Relaxed point defects in IrTaO4 (I41md)

Each is one defect in a periodic cell, named by the atoms that it adds and removes. Nearby atoms may have rearranged, and its site needn't be the most stable one. Unless it was free, the lattice is the bulk crystal's, which may come from another functional.

Ir in place of one Ta atom (Ir13O48Ta11, charge -1, atomic moments summing to 1 μB), loosely relaxed in r2SCAN:
72
Lattice="6.7562 -6.7562 0 3.3781 -3.3781 8.9545 -3.3781 -10.1342 2.9848" pbc="T T T"
O 3.387 -8.825 1.433
O 6.744 -8.039 1.425
Ta 3.442 -6.774 1.399
O 3.373 -4.749 1.376
O 0.006 -5.302 1.54
Ir -0.011 -3.281 1.472
O 2.034 -13.534 2.899
O 4.741 -13.501 2.9
Ta 0.035 -6.698 2.868
O 2.06 -6.724 2.909
O 4.708 -6.738 2.912
Ir 3.371 -3.38 2.928
O -1.391 -10.109 2.986
Ir 3.386 -10.127 3.023
O 5.394 -10.088 3.049
Ir 6.757 -6.762 2.954
O 1.369 -3.329 3.013
O 1.389 -10.118 3.069
O 3.365 -15.613 4.402
O -0.007 -12.142 4.362
Ta -0.061 -10.106 4.376
Ta 6.779 -10.062 4.398
O 0.004 -8.067 4.388
O 0.017 -5.404 4.417
Ir 3.38 -13.609 4.453
O 3.379 -11.595 4.522
O 6.773 -8.104 4.502
Ir 3.393 -6.721 4.486
O 3.384 -4.682 4.516
O 3.369 -8.727 4.559
Ta 3.353 -10.192 5.826
O 1.324 -10.168 5.882
O 5.383 -10.164 5.882
O -1.333 -10.144 5.886
O 8.105 -10.138 5.931
O 1.992 -13.565 5.993
O 4.734 -13.556 6.022
Ir 6.734 -13.519 5.969
O 1.972 -6.779 6.018
O 4.775 -6.789 6.032
Ta 3.383 -3.383 5.993
Ta 3.369 -6.854 7.33
O 3.382 -4.833 7.342
Ta 3.343 -13.574 7.363
O 3.363 -11.482 7.403
O 3.378 -8.853 7.385
O 3.377 -15.548 7.468
O 6.751 -14.933 7.512
O -0.001 -12.215 7.502
O 6.733 -12.12 7.504
Ir -0.016 -10.181 7.456
Ir 6.724 -10.136 7.45
O 6.734 -8.149 7.529
Ta 6.747 -13.51 8.811
Ir 3.374 -3.385 8.823
O 2.046 -13.508 8.92
O 4.731 -13.509 8.874
O 8.134 -10.16 8.948
O 2.029 -6.76 8.865
Ta 6.748 -6.751 8.86
O 4.704 -6.749 8.869
Ir 3.386 -16.884 8.991
O 5.379 -16.859 9.023
O 5.382 -10.163 9.031
O 1.385 -10.105 9.003
Ir 3.388 -10.138 8.973
Ta 6.771 -16.809 10.347
O 0.013 -12.072 10.334
O 6.761 -14.803 10.399
O 3.393 -15.485 10.517
Ir 3.41 -13.495 10.455
O 3.41 -11.504 10.525

Ir in place of one Ta atom (Ir13O48Ta11, charge -3, atomic moments summing to 0.9 μB), loosely relaxed in r2SCAN:
72
Lattice="6.7562 -6.7562 0 3.3781 -3.3781 8.9545 -3.3781 -10.1342 2.9848" pbc="T T T"
O 3.38 -8.817 1.434
O 6.568 -8.052 1.417
Ta 3.48 -6.776 1.424
O 3.38 -4.747 1.376
O 0.034 -5.323 1.54
Ir -0.004 -3.3 1.47
O 2.03 -13.52 2.88
O 4.754 -13.496 2.898
Ir 6.746 -6.759 2.949
Ta 0.043 -6.704 2.867
O 2.059 -6.723 2.91
O 4.696 -6.732 2.948
O -1.382 -10.117 2.995
Ir 3.375 -10.116 3.025
O 5.39 -10.105 3.049
O 1.387 -3.325 3.004
O 1.368 -10.114 3.058
O 3.216 -15.604 4.397
Ir 3.38 -13.598 4.442
O 0.004 -12.148 4.361
Ta -0.06 -10.111 4.404
Ta 6.791 -10.049 4.376
O 0.003 -8.077 4.392
O 0.024 -5.399 4.41
O 3.373 -11.587 4.515
O 6.793 -8.114 4.522
Ir 3.377 -6.707 4.508
O 3.383 -4.661 4.524
O 3.337 -8.719 4.563
Ta 3.366 -10.194 5.816
Ir 0.006 -13.511 5.92
O -1.342 -10.157 5.886
O 1.338 -10.178 5.884
O 5.377 -10.167 5.858
O 8.116 -10.153 5.924
O 2.001 -13.563 5.997
O 4.73 -13.556 6.012
Ir 6.729 -13.514 5.96
O 1.961 -6.779 6.031
O 4.789 -6.803 6.04
Ta 3.381 -3.381 6.027
Ta 3.378 -6.857 7.327
O 3.407 -4.854 7.344
Ta 3.351 -13.587 7.369
O 3.377 -11.486 7.399
Ir 6.714 -10.143 7.426
O 3.394 -8.856 7.386
O 3.4 -15.53 7.501
O 6.742 -14.921 7.501
O 0.009 -12.225 7.509
O 6.725 -12.127 7.491
Ir -0.001 -10.18 7.46
O 6.735 -8.16 7.525
Ta 6.762 -13.509 8.819
Ir 3.364 -3.386 8.836
O 2.037 -13.498 8.915
O 4.747 -13.495 8.874
O 8.109 -10.168 8.916
O 2.026 -6.773 8.86
O 4.716 -6.753 8.862
Ir 3.395 -16.885 9.007
O 5.382 -16.835 9.027
O 5.412 -10.166 9.03
O 1.411 -10.088 8.999
Ir 3.414 -10.146 8.971
Ta 6.786 -16.805 10.337
O 0.033 -12.043 10.334
O 6.764 -14.797 10.401
Ir 3.411 -13.495 10.441
O 3.39 -15.481 10.517
O 3.416 -11.509 10.519
Ta 3.38 -16.891 11.842

Ta in place of one O atom (Ir12O47Ta13, charge +1), loosely relaxed in r2SCAN:
72
Lattice="6.7562 -6.7562 0 3.3781 -3.3781 8.9545 -3.3781 -10.1342 2.9848" pbc="T T T"
Ir 6.731 -6.795 0.089
O 3.439 -8.694 1.318
O 3.312 -4.712 1.44
Ir 0.016 -3.45 1.433
O 6.795 -8.22 1.545
O 0.027 -5.501 1.489
Ta 3.128 -6.82 1.568
Ir 3.461 -10.066 2.849
O 4.813 -6.654 2.81
O 2.044 -13.642 2.961
O 4.65 -13.422 2.962
O 1.462 -10.065 2.956
O 5.48 -10.146 2.993
O 1.895 -6.812 2.992
Ta -0.156 -6.711 3.042
O 1.267 -3.309 3.044
Ir 3.277 -3.339 3.004
O -1.404 -10.176 3.061
Ta 0.083 -10.184 4.271
O -0.014 -8.178 4.349
Ta 2.053 -15.288 4.432
O 0.032 -12.201 4.372
O 3.383 -11.213 4.444
Ir 3.41 -6.783 4.383
O 0.039 -5.324 4.407
Ta 6.711 -10.05 4.54
O 3.452 -8.805 4.462
O 6.633 -8.073 4.489
O 3.346 -4.771 4.488
Ir 3.431 -13.369 4.561
Ta 3.584 -16.971 5.846
O 5.346 -10.234 5.948
O -1.243 -10.067 5.866
O 1.299 -10.095 5.916
O 8.173 -10.094 5.878
Ir 0.065 -6.769 5.874
O 2.089 -6.847 5.929
O 1.922 -13.703 6
O 4.851 -13.461 6.03
Ta 3.312 -10.114 6.01
O 4.689 -6.754 5.981
Ir 6.708 -6.747 6.005
Ta 3.431 -13.626 7.313
O 3.298 -11.597 7.324
O 3.381 -4.761 7.266
O 3.449 -15.593 7.447
Ir 6.779 -10.18 7.406
O 3.431 -8.715 7.392
Ta 3.326 -6.697 7.426
O 6.733 -14.815 7.47
O 6.833 -12.232 7.469
O 0.008 -12.085 7.52
Ir -0.003 -10.089 7.473
O 6.723 -8.189 7.506
Ta 6.704 -6.706 8.727
Ta 0.071 -13.538 8.814
O 4.768 -6.744 8.84
O 2.073 -13.524 8.865
O 4.69 -13.446 8.892
Ir 3.395 -10.167 8.857
O 5.421 -10.178 8.944
O 1.981 -6.824 8.876
O 5.338 -16.937 9.028
Ta 6.721 -13.557 8.951
O 1.418 -10.154 8.978
O 8.049 -9.989 9.038
Ta 6.782 -16.991 10.273
O 6.723 -14.96 10.351
Ir 3.366 -13.425 10.449
O 0.05 -12.223 10.415
O 3.42 -15.418 10.477
O 3.317 -11.4 10.487

Ta in place of one O atom (Ir12O47Ta13, charge +3), loosely relaxed in r2SCAN:
72
Lattice="6.7562 -6.7562 0 3.3781 -3.3781 8.9545 -3.3781 -10.1342 2.9848" pbc="T T T"
Ir 6.741 -6.784 0.144
O 3.441 -8.816 1.36
Ta 3.108 -6.958 1.392
O 3.294 -4.767 1.353
O -0.01 -5.391 1.515
Ir -0.022 -3.393 1.49
O 6.752 -8.164 1.617
O 4.805 -6.474 2.778
Ir 3.423 -10.095 2.942
Ta -0.093 -6.743 2.871
O 2.005 -6.749 2.925
Ir 3.34 -3.36 2.935
O 2.004 -13.66 3.016
O 4.707 -13.463 2.954
O 5.393 -10.178 3.046
O 1.442 -10.069 2.971
O 1.367 -3.345 3.024
O -1.393 -10.145 3.069
O 0.034 -12.145 4.341
Ta 0.095 -10.105 4.292
Ta 1.971 -15.224 4.352
Ta 6.768 -10.209 4.383
O 0.007 -8.091 4.393
O 6.706 -8.125 4.402
Ir 3.425 -6.667 4.415
O 0.039 -5.447 4.427
O 3.335 -11.407 4.455
O 3.455 -8.687 4.478
O 3.336 -4.656 4.506
Ir 3.54 -13.479 4.613
Ta 3.382 -10.075 5.817
O -1.251 -10.155 5.873
O 5.414 -10.168 5.9
O 1.345 -10.123 5.883
O 8.082 -10.064 5.923
O 2.03 -6.821 5.919
Ir 6.761 -6.76 5.937
Ta 3.611 -16.967 5.976
O 2.003 -13.744 6.008
Ir 0.038 -6.786 5.969
O 4.775 -6.745 5.978
Ta 3.346 -3.371 5.986
O 4.828 -13.502 6.119
O 3.31 -11.492 7.333
Ta 3.358 -6.784 7.283
O 3.369 -4.803 7.279
O 3.468 -15.523 7.392
Ir 6.74 -10.115 7.447
O 3.373 -8.802 7.386
O 6.771 -14.967 7.48
Ta 3.38 -13.478 7.463
O 0.03 -12.206 7.492
O 6.809 -12.125 7.503
Ir 0.029 -10.195 7.458
O 6.691 -8.116 7.514
Ta 6.809 -13.578 8.759
Ta 6.586 -6.657 8.788
O 2.027 -13.506 8.911
O 4.744 -13.476 8.896
Ir 3.32 -10.153 8.917
O 5.298 -10.206 8.927
O 2.045 -6.795 8.858
O 4.664 -6.713 8.874
O 5.375 -16.94 9.012
O 1.359 -10.163 9.018
O 8.072 -10.012 9.054
Ta 6.748 -16.876 10.326
O 3.407 -15.483 10.438
O 6.731 -14.862 10.372
Ir 3.379 -13.486 10.441
O 0.023 -12.163 10.462
O 3.357 -11.504 10.495

Ta in place of one O atom (Ir12O47Ta13, charge +5), loosely relaxed in r2SCAN:
72
Lattice="6.7562 -6.7562 0 3.3781 -3.3781 8.9545 -3.3781 -10.1342 2.9848" pbc="T T T"
O 3.288 -4.748 1.342
O 3.458 -8.857 1.414
Ta 3.158 -7 1.362
O 0.058 -5.361 1.509
Ir -0.01 -3.37 1.517
O 6.723 -8.101 1.621
O 4.769 -13.428 2.833
Ta -0.027 -6.777 2.799
O 4.813 -6.449 2.81
O 2.046 -6.788 2.902
O 2.001 -13.666 2.976
Ir 3.363 -10.168 2.962
O 5.348 -10.249 3.049
O -1.34 -10.143 3.04
O 1.348 -10.082 2.959
O 1.407 -3.361 3.039
Ta 6.918 -6.947 3.136
Ir 3.412 -16.788 3.167
Ta 6.756 -10.316 4.346
Ta 1.924 -15.132 4.421
O 0.062 -12.143 4.371
Ta 0.085 -10.076 4.386
O -0.036 -8.077 4.401
Ir 3.408 -6.688 4.431
O 0.035 -5.512 4.407
Ir 3.632 -13.379 4.457
O 3.228 -11.455 4.491
O 3.453 -8.725 4.484
O 6.661 -8.251 4.469
O 3.324 -4.691 4.525
O 2.131 -13.716 5.946
Ir 0.008 -13.503 5.936
O -1.318 -10.206 5.884
O 5.432 -10.236 5.923
O 1.376 -10.087 5.896
O 8.042 -10.093 5.92
Ta 3.424 -10.046 5.876
O 2.007 -6.798 5.946
Ir 6.742 -6.774 5.89
O 4.778 -13.525 6.028
Ir 0.007 -6.782 5.978
O 4.761 -6.685 5.98
Ta 3.273 -3.373 5.959
O 3.473 -15.499 7.35
Ta 3.357 -6.699 7.29
O 3.311 -11.504 7.354
Ir 0.016 -10.193 7.435
O 3.414 -8.762 7.376
O 3.317 -4.722 7.386
O 6.765 -14.966 7.479
O 0.021 -12.193 7.496
O 6.837 -12.115 7.524
Ir 6.751 -10.097 7.474
O 6.666 -8.071 7.511
Ta 3.4 -13.464 7.586
Ta 6.869 -13.587 8.761
Ta 6.57 -6.608 8.807
O 1.955 -13.549 8.869
O 4.816 -13.475 8.892
O 5.302 -10.216 8.943
Ir 3.331 -10.127 8.908
O 2.081 -6.808 8.891
O 4.655 -6.655 8.9
O 5.356 -16.982 8.953
O 1.361 -10.128 8.98
O 8.12 -9.94 9.088
Ta 6.73 -16.889 10.268
O 3.404 -15.514 10.377
O 6.695 -14.878 10.377
Ir 3.364 -13.505 10.362
O 3.359 -11.531 10.432
O 0.042 -12.158 10.458

Ta in place of one O atom (Ir12O47Ta13, charge -1), loosely relaxed in r2SCAN:
72
Lattice="6.7562 -6.7562 0 3.3781 -3.3781 8.9545 -3.3781 -10.1342 2.9848" pbc="T T T"
O 3.558 -8.803 1.517
O 3.275 -4.676 1.484
Ir 0.027 -3.305 1.537
O 6.785 -8.035 1.556
Ta 3.447 -6.744 1.636
O 0.009 -5.313 1.571
O 5.123 -6.232 2.666
O 1.816 -6.926 2.759
Ta -0.156 -6.769 2.818
O 2.032 -13.576 2.889
O 4.625 -13.5 2.877
O -1.376 -10.24 2.964
Ir 3.375 -10.21 2.996
O 1.386 -10.127 3.022
O 5.36 -10.232 3.056
O 1.375 -3.275 3.057
Ta -0.008 -10.104 4.322
O 6.678 -8.176 4.316
Ir 3.075 -6.861 4.26
O 3.775 -15.572 4.404
O 0.093 -12.133 4.438
Ta 6.741 -10.209 4.391
O -0.055 -8.09 4.399
O -0.02 -5.482 4.408
O 2.88 -4.815 4.402
Ir 3.359 -13.598 4.456
O 3.337 -8.789 4.473
O 3.256 -11.595 4.559
Ir 6.712 -6.73 5.734
Ta 3.361 -10.151 5.818
O 4.667 -6.604 5.782
Ta 3.307 -3.43 5.848
O 5.383 -10.194 5.885
O 8.047 -10.095 5.908
O 1.35 -10.044 5.902
Ta 3.619 -16.822 5.985
Ir -0.035 -13.462 5.998
O 4.749 -13.501 5.972
Ir 6.751 -13.544 6.013
O -1.167 -10.092 5.972
O 2.03 -13.589 6.095
O 1.928 -6.863 6.248
Ta 1.808 -15.224 7.336
Ta 3.407 -6.805 7.34
O 3.306 -4.789 7.326
O 3.267 -11.404 7.418
O 3.527 -8.808 7.407
Ta 3.693 -13.335 7.518
Ir 0.089 -10.112 7.523
Ir 6.733 -10.147 7.494
O 6.791 -14.875 7.593
O 0.057 -12.109 7.555
O 6.776 -12.147 7.551
O 6.694 -8.179 7.645
O 5.317 -16.907 8.914
O 1.992 -13.67 8.85
Ta 6.937 -13.481 8.93
O 2.143 -6.756 8.921
Ta 6.751 -6.791 8.865
O 4.72 -6.648 8.913
Ir 3.363 -3.4 8.892
O 4.882 -13.509 8.999
Ir 3.453 -10.116 9.016
O 8.078 -10.109 9.036
O 5.484 -10.189 9.102
O 1.451 -10.092 9.056
Ta 6.693 -16.936 10.262
O -0.018 -12.163 10.309
O 3.407 -15.609 10.386
O 6.771 -14.894 10.363
Ir 3.39 -13.585 10.407
O 3.239 -11.581 10.473

Ta in place of one O atom (Ir12O47Ta13, charge -3), loosely relaxed in r2SCAN:
72
Lattice="6.7562 -6.7562 0 3.3781 -3.3781 8.9545 -3.3781 -10.1342 2.9848" pbc="T T T"
O 3.509 -8.801 1.431
O 6.796 -8.057 1.501
O 0.033 -5.316 1.51
O 3.005 -4.781 1.499
Ir -0.053 -3.311 1.457
Ta 3.334 -6.845 1.717
O 5.105 -6.34 2.529
O 1.992 -13.544 2.74
O 4.696 -13.391 2.841
Ta -0.142 -6.657 2.849
O 1.825 -6.926 2.932
Ir 3.399 -16.758 2.983
O -1.373 -10.203 2.952
O 1.412 -10.086 3.011
Ir 3.408 -10.15 2.997
Ir 3.206 -3.339 3.002
O 5.42 -10.155 3.084
O 1.22 -3.275 3.05
Ta 1.831 -14.8 4.296
Ta 0.004 -10.131 4.301
Ir 3.215 -6.803 4.344
O -0.004 -12.138 4.395
O 3.301 -11.567 4.478
Ta 6.731 -10.057 4.544
O 3.349 -8.789 4.531
O -0.054 -8.09 4.455
O 6.695 -8.069 4.456
O 0.066 -5.406 4.455
O 3.226 -4.763 4.484
Ir 4.226 -14.756 4.659
Ta 3.615 -16.822 5.824
Ta 3.315 -10.266 5.804
O -1.18 -10.385 5.942
O 5.338 -10.247 5.932
O 1.319 -10.127 5.893
O 8.168 -10.031 5.906
O 4.7 -6.722 5.899
Ta 3.453 -3.468 5.922
O 1.823 -13.62 5.958
Ir 6.795 -13.473 6.046
O 4.826 -13.324 5.996
Ir 6.716 -6.734 6.002
O 1.955 -6.884 6.204
Ta 3.374 -13.627 7.186
Ta 3.41 -6.862 7.332
O 3.322 -4.777 7.323
O 3.301 -11.535 7.38
Ir 6.748 -10.085 7.442
O 3.49 -8.845 7.387
O 3.463 -15.564 7.49
O 6.713 -14.925 7.532
O 0.086 -12.166 7.542
O 6.867 -12.064 7.536
Ir 0.05 -10.173 7.495
O 6.565 -8.13 7.519
O 2.088 -13.589 8.823
Ta 6.751 -13.496 8.809
O 4.712 -13.437 8.795
Ta 6.647 -6.73 8.841
O 2.008 -6.796 8.86
O 4.641 -6.609 8.875
O 5.363 -16.918 8.998
Ir 3.449 -10.147 8.953
O 1.457 -10.044 8.998
O 8.069 -9.788 9.023
O 5.483 -10.235 9.056
Ta 6.779 -16.835 10.295
O 6.732 -14.818 10.345
O 0.099 -12.121 10.304
Ir 3.403 -13.479 10.391
O 3.433 -15.45 10.457
O 3.3 -11.49 10.517

Ta in place of one O atom (Ir12O47Ta13, charge +2, atomic moments summing to 0.8 μB), loosely relaxed in r2SCAN:
72
Lattice="6.7562 -6.7562 0 3.3781 -3.3781 8.9545 -3.3781 -10.1342 2.9848" pbc="T T T"
Ir 6.733 -6.803 0.115
O 3.466 -8.689 1.324
O 3.319 -4.721 1.433
Ir 0.015 -3.458 1.445
Ta 3.089 -6.838 1.542
O 0.027 -5.505 1.494
O 6.782 -8.227 1.569
Ir 3.466 -10.069 2.845
O 4.798 -6.584 2.775
O 1.468 -10.064 2.949
O 2.022 -13.676 2.994
O 4.648 -13.431 2.965
O 5.476 -10.16 3.002
O 1.903 -6.815 2.995
Ta -0.16 -6.728 3.041
O 1.278 -3.314 3.049
Ir 3.287 -3.344 3.004
O -1.4 -10.185 3.072
Ta 0.102 -10.191 4.266
Ta 2.029 -15.269 4.398
O 0.033 -12.207 4.369
O 3.366 -11.226 4.438
O -0.021 -8.188 4.357
Ir 3.422 -6.767 4.383
O 0.042 -5.337 4.411
Ta 6.717 -10.088 4.532
O 3.461 -8.797 4.452
O 6.641 -8.07 4.459
O 3.35 -4.763 4.501
Ir 3.442 -13.391 4.576
Ta 3.607 -16.991 5.88
O 5.349 -10.222 5.942
O -1.248 -10.105 5.871
O 1.298 -10.095 5.915
O 8.171 -10.084 5.88
Ir 0.065 -6.776 5.879
O 2.09 -6.844 5.915
O 1.937 -13.722 6.008
O 4.853 -13.462 6.042
Ta 3.313 -10.094 5.99
O 4.697 -6.738 5.982
Ir 6.714 -6.74 5.988
Ta 3.434 -13.586 7.343
O 3.295 -11.58 7.313
O 3.375 -4.747 7.292
O 3.454 -15.577 7.41
Ir 6.78 -10.171 7.4
O 3.418 -8.71 7.388
Ta 3.32 -6.691 7.41
O 6.735 -14.821 7.475
O 6.838 -12.228 7.47
O 0.012 -12.09 7.523
Ir -0.001 -10.095 7.474
O 6.717 -8.175 7.493
Ta 6.675 -6.695 8.722
Ta 0.065 -13.531 8.828
O 4.751 -6.747 8.842
Ta 6.739 -13.562 8.946
O 2.073 -13.516 8.873
O 4.698 -13.435 8.902
Ir 3.385 -10.159 8.853
O 5.406 -10.18 8.925
O 1.991 -6.828 8.88
O 5.34 -16.939 9.028
O 1.411 -10.157 8.976
O 8.05 -9.971 9.031
Ta 6.785 -16.988 10.272
O 6.717 -14.966 10.357
O 0.052 -12.223 10.439
O 3.419 -15.419 10.467
Ir 3.368 -13.425 10.452
O 3.322 -11.399 10.483

Ta in place of one O atom (Ir12O47Ta13, charge +4, atomic moments summing to 0.9 μB), loosely relaxed in r2SCAN:
72
Lattice="6.7562 -6.7562 0 3.3781 -3.3781 8.9545 -3.3781 -10.1342 2.9848" pbc="T T T"
O 3.302 -4.751 1.348
O 3.461 -8.83 1.376
Ta 3.15 -6.976 1.362
O 0.043 -5.365 1.518
Ir -0.009 -3.374 1.517
O 6.734 -8.12 1.628
Ta -0.045 -6.78 2.809
O 4.818 -6.464 2.811
O 4.757 -13.442 2.851
Ir 3.375 -10.12 2.947
O 2.037 -6.785 2.905
O 1.995 -13.674 2.971
O -1.341 -10.163 3.045
O 5.353 -10.219 3.046
O 1.363 -10.068 2.953
O 1.403 -3.36 3.04
Ir 3.405 -16.836 3.162
Ta 6.755 -10.308 4.347
Ta 1.962 -15.168 4.405
O 0.07 -12.141 4.366
Ta 0.095 -10.077 4.37
O -0.032 -8.08 4.401
Ir 3.408 -6.684 4.43
O 0.029 -5.506 4.407
Ir 3.588 -13.416 4.472
O 3.265 -11.397 4.491
O 3.454 -8.711 4.49
O 6.673 -8.24 4.457
O 3.321 -4.683 4.519
Ir 0.005 -13.5 5.935
O -1.305 -10.199 5.879
O 5.436 -10.217 5.923
O 1.366 -10.089 5.896
Ta 3.423 -10.059 5.867
O 8.043 -10.091 5.921
O 2.002 -6.814 5.94
Ir 6.751 -6.778 5.892
O 2.107 -13.73 5.96
Ir 0.001 -6.783 5.981
O 4.769 -6.708 5.974
Ta 3.284 -3.372 5.966
Ta 3.555 -17.066 6.107
O 4.759 -13.468 6.059
Ta 3.358 -6.725 7.277
O 3.326 -4.755 7.342
O 3.483 -15.499 7.359
O 3.301 -11.486 7.363
Ir 0.016 -10.192 7.441
O 3.397 -8.765 7.392
O 6.758 -14.966 7.481
O 0.022 -12.194 7.498
O 6.828 -12.114 7.52
Ir 6.748 -10.099 7.473
O 6.669 -8.077 7.512
Ta 3.408 -13.458 7.564
Ta 6.867 -13.585 8.76
Ta 6.575 -6.621 8.816
O 1.96 -13.548 8.87
O 4.811 -13.474 8.89
O 5.293 -10.201 8.942
Ir 3.321 -10.127 8.919
O 2.08 -6.802 8.886
O 4.657 -6.667 8.896
O 5.363 -16.977 8.966
O 1.353 -10.134 8.992
O 8.116 -9.959 9.077
Ta 6.73 -16.883 10.292
O 3.405 -15.52 10.387
O 6.699 -14.872 10.372
Ir 3.365 -13.51 10.367
O 3.355 -11.535 10.44
O 0.039 -12.165 10.459

Ta in place of one O atom (Ir12O47Ta13, charge -2, atomic moments summing to 0.8 μB), loosely relaxed in r2SCAN:
72
Lattice="6.7562 -6.7562 0 3.3781 -3.3781 8.9545 -3.3781 -10.1342 2.9848" pbc="T T T"
O 3.535 -8.809 1.437
O 6.743 -8.064 1.523
O 0.038 -5.312 1.507
O 3.114 -4.747 1.504
Ir -0.059 -3.315 1.468
Ta 3.356 -6.891 1.695
O 5.085 -6.259 2.524
O 1.947 -13.6 2.71
O 4.698 -13.401 2.836
Ta -0.138 -6.655 2.842
O 1.844 -6.911 2.898
Ir 3.406 -16.761 3.007
O -1.366 -10.196 2.975
Ir 3.412 -10.168 2.99
O 1.419 -10.096 2.999
Ir 3.218 -3.333 3.025
O 5.418 -10.167 3.088
O 1.228 -3.278 3.057
Ta 1.919 -14.761 4.3
Ta 0.033 -10.138 4.303
Ir 3.22 -6.826 4.33
O 0.002 -12.155 4.392
O -0.058 -8.086 4.441
O 0.068 -5.406 4.448
O 3.286 -11.568 4.48
Ta 6.732 -10.074 4.541
O 3.348 -8.81 4.526
O 6.688 -8.063 4.455
O 3.233 -4.794 4.48
Ir 4.234 -14.748 4.677
Ta 3.592 -16.843 5.84
Ta 3.325 -10.272 5.815
O -1.203 -10.362 5.928
O 5.346 -10.25 5.941
O 1.314 -10.128 5.896
O 8.158 -10.043 5.911
O 4.693 -6.727 5.894
Ta 3.443 -3.476 5.886
O 1.839 -13.596 5.968
Ir 6.79 -13.466 6.037
O 4.823 -13.313 6.007
Ir 6.706 -6.739 6.005
O 1.95 -6.868 6.183
Ta 3.379 -13.622 7.211
Ta 3.39 -6.844 7.317
O 3.332 -4.756 7.338
O 3.309 -11.531 7.391
O 3.478 -8.83 7.385
O 3.455 -15.567 7.497
O 6.708 -14.922 7.515
O 6.867 -12.068 7.544
Ir 0.035 -10.166 7.489
Ir 6.751 -10.086 7.46
O 6.541 -8.137 7.524
O 0.062 -12.145 7.561
O 2.082 -13.577 8.824
Ta 6.758 -13.519 8.802
O 4.716 -13.437 8.81
Ta 6.592 -6.694 8.793
Ir 3.451 -10.138 8.95
O 2.007 -6.8 8.867
O 4.63 -6.615 8.884
O 5.355 -16.923 9
O 1.457 -10.059 8.98
O 8.08 -9.781 9.038
O 5.483 -10.21 9.075
Ta 6.794 -16.866 10.272
O 6.73 -14.845 10.34
O 0.109 -12.145 10.319
Ir 3.398 -13.468 10.393
O 3.386 -15.437 10.456
O 3.313 -11.484 10.51

Ta in place of one O atom (Ir12O47Ta13, charge -4, atomic moments summing to 1 μB), loosely relaxed in r2SCAN:
72
Lattice="6.7562 -6.7562 0 3.3781 -3.3781 8.9545 -3.3781 -10.1342 2.9848" pbc="T T T"
O 3.56 -8.801 1.433
O 6.748 -8.058 1.544
O 0.057 -5.316 1.499
O 3.025 -4.773 1.542
Ir -0.053 -3.314 1.463
Ta 3.367 -6.847 1.697
O 5.099 -6.267 2.617
O 1.994 -13.533 2.724
O 4.704 -13.373 2.844
Ta -0.133 -6.655 2.843
O 1.828 -6.965 2.882
O -1.346 -10.226 2.963
Ir 3.405 -10.171 2.984
O 1.409 -10.101 2.985
Ir 3.191 -3.339 3.045
Ir 3.439 -16.737 3.053
O 5.434 -10.174 3.081
O 1.197 -3.273 3.065
Ta 1.838 -14.757 4.308
Ta 0.03 -10.151 4.306
Ir 3.192 -6.833 4.316
O -0.011 -12.158 4.416
O 3.146 -11.591 4.448
O -0.054 -8.102 4.428
O 0.099 -5.42 4.448
O 3.253 -8.812 4.502
O 6.691 -8.066 4.462
O 3.23 -4.805 4.488
Ta 6.72 -10.057 4.602
Ir 4.243 -14.707 4.691
O 5.181 -10.26 5.742
Ta 3.594 -16.8 5.839
Ta 3.266 -10.294 5.783
O -1.202 -10.376 5.936
O 1.262 -10.092 5.914
O 8.216 -10.037 5.89
O 4.692 -6.719 5.883
Ta 3.47 -3.489 5.893
O 1.813 -13.606 6.005
Ir 6.803 -13.488 6.036
O 4.837 -13.236 5.968
Ir 6.713 -6.734 6.017
O 1.968 -6.895 6.205
Ta 3.398 -13.632 7.17
Ta 3.424 -6.858 7.331
O 3.344 -4.747 7.348
O 3.281 -11.538 7.376
Ir 6.762 -10.109 7.376
O 3.496 -8.839 7.376
O 3.496 -15.56 7.513
O 6.696 -14.92 7.531
O 6.878 -12.076 7.511
Ir 0.023 -10.163 7.507
O 6.582 -8.147 7.516
O 0.085 -12.144 7.567
O 2.097 -13.603 8.806
Ta 6.766 -13.495 8.805
O 4.725 -13.417 8.787
Ta 6.656 -6.745 8.83
Ir 3.46 -10.145 8.946
O 2.016 -6.798 8.855
O 4.647 -6.614 8.879
O 5.352 -16.945 9.021
O 1.46 -10.039 8.986
O 5.509 -10.234 9.053
O 8.158 -9.696 9.143
Ta 6.79 -16.875 10.295
O 6.747 -14.84 10.323
O 0.142 -12.147 10.337
Ir 3.406 -13.477 10.375
O 3.435 -15.447 10.457
O 3.28 -11.488 10.503
